Relaxed surfaces of GeSn (Pmma)

Miller indices refer to the conventional cell with roughly a = 4.3 Å, b = 4.3 Å, c = 6.2 Å. A slab's termination, or an adsorbate's site, needn't be the most stable one. Unless it was free, the lattice is the bulk crystal's, which may come from another functional.

A (101) slab (8 Ge and 8 Sn atoms), relaxed in r2SCAN:
16
Lattice="4.3377 0 0 0 7.5317 0 0 0 25.8808" pbc="T T F"
Ge 0 6.442 6.83
Sn 2.169 0.135 7.755
Sn 2.169 2.937 7.974
Ge 0 4.46 8.356
Sn 2.169 1.511 10.659
Ge 0 4.918 10.778
Sn 2.169 6.276 11.507
Ge 0 2.639 11.72
Ge 0 2.548 14.161
Sn 2.169 6.442 14.373
Ge 0 0.268 15.102
Sn 2.169 3.676 15.222
Ge 0 0.727 17.524
Sn 2.169 2.25 17.907
Sn 2.169 5.052 18.126
Ge 0 6.277 19.051

A (102) slab (12 Ge and 12 Sn atoms), relaxed in r2SCAN:
24
Lattice="4.3377 0 0 0 10.6074 0 0 0 29.164" pbc="T T F"
Ge 0 2.852 7.824
Sn 2.169 9.453 8.136
Ge 0 0.379 8.507
Sn 2.169 3.828 9.161
Sn 2.169 6.78 9.54
Ge 0 10.042 10.89
Ge 0 7.509 10.952
Sn 2.169 0.55 11.993
Sn 2.169 3.39 12.002
Ge 0 6.629 13.276
Ge 0 4.133 13.391
Sn 2.169 7.579 14.478
Sn 2.169 10.394 14.686
Ge 0 3.232 15.773
Ge 0 0.736 15.888
Sn 2.169 3.976 17.162
Sn 2.169 6.815 17.171
Ge 0 10.464 18.212
Ge 0 7.931 18.274
Sn 2.169 0.585 19.624
Sn 2.169 3.537 20.003
Ge 0 6.986 20.657
Sn 2.169 8.52 21.028
Ge 0 4.514 21.34

A (001) slab (12 Ge and 12 Sn atoms), relaxed in r2SCAN:
24
Lattice="4.3377 0 0 0 8.6249 0 0 0 31.0416" pbc="T T F"
Sn 2.162 7.93 6.862
Sn 2.162 2.098 7.684
Ge 4.331 7.699 8.531
Ge 4.331 3.27 8.645
Ge 4.331 5.52 9.889
Ge 4.331 1.062 10.117
Sn 2.162 5.458 11.443
Sn 2.162 1.183 11.641
Sn 2.162 3.381 13.33
Sn 2.162 7.576 13.279
Ge 4.331 7.589 14.806
Ge 4.331 3.334 14.867
Ge 4.331 1.118 16.158
Ge 4.331 5.493 16.215
Sn 2.162 1.099 17.698
Sn 2.162 5.536 17.74
Sn 2.162 3.307 19.378
Sn 2.162 7.638 19.584
Ge 4.331 3.188 20.904
Ge 4.331 7.684 21.138
Ge 4.331 5.415 22.356
Ge 4.331 1.222 22.511
Sn 2.162 4.249 23.329
Sn 2.162 1.466 24.179

A (110) slab (20 Ge and 20 Sn atoms), relaxed in r2SCAN:
40
Lattice="6.1166 0 0 0 12.3498 0 0 0 29.5713" pbc="T T F"
Ge 5.729 12.31 7.44
Sn 3.769 2.07 7.576
Ge 0.772 6.269 8.482
Ge 1.601 0.808 8.839
Sn 4.728 4.471 9.072
Sn 4.637 10.485 9.088
Sn 5.495 8.002 10.043
Sn 5.557 1.771 10.065
Ge 2.472 5.474 10.256
Ge 2.576 11.528 10.406
Sn 0.685 4.037 11.593
Sn 0.674 10.119 11.623
Ge 3.768 6.937 11.789
Ge 3.928 0.624 11.89
Sn 2.208 2.218 13.168
Ge 5.302 5.561 13.216
Sn 2.214 8.428 13.312
Ge 5.402 11.637 13.353
Sn 3.765 3.986 14.703
Ge 0.797 0.664 14.794
Ge 0.652 6.839 14.777
Sn 3.8 10.16 14.868
Ge 2.163 5.462 16.218
Sn 5.352 2.253 16.259
Sn 5.357 8.392 16.404
Ge 2.263 11.736 16.355
Ge 3.637 6.799 17.681
Ge 3.798 0.762 17.782
Sn 0.775 3.944 17.949
Sn 0.764 10.212 17.978
Ge 4.989 5.353 19.165
Ge 5.093 11.649 19.315
Sn 2.07 1.827 19.528
Sn 2.008 7.946 19.506
Sn 2.928 4.31 20.484
Sn 2.838 10.646 20.5
Ge 5.964 6.983 20.733
Ge 0.676 0.094 21.089
Sn 3.796 8.245 21.996
Ge 1.836 6.136 22.132
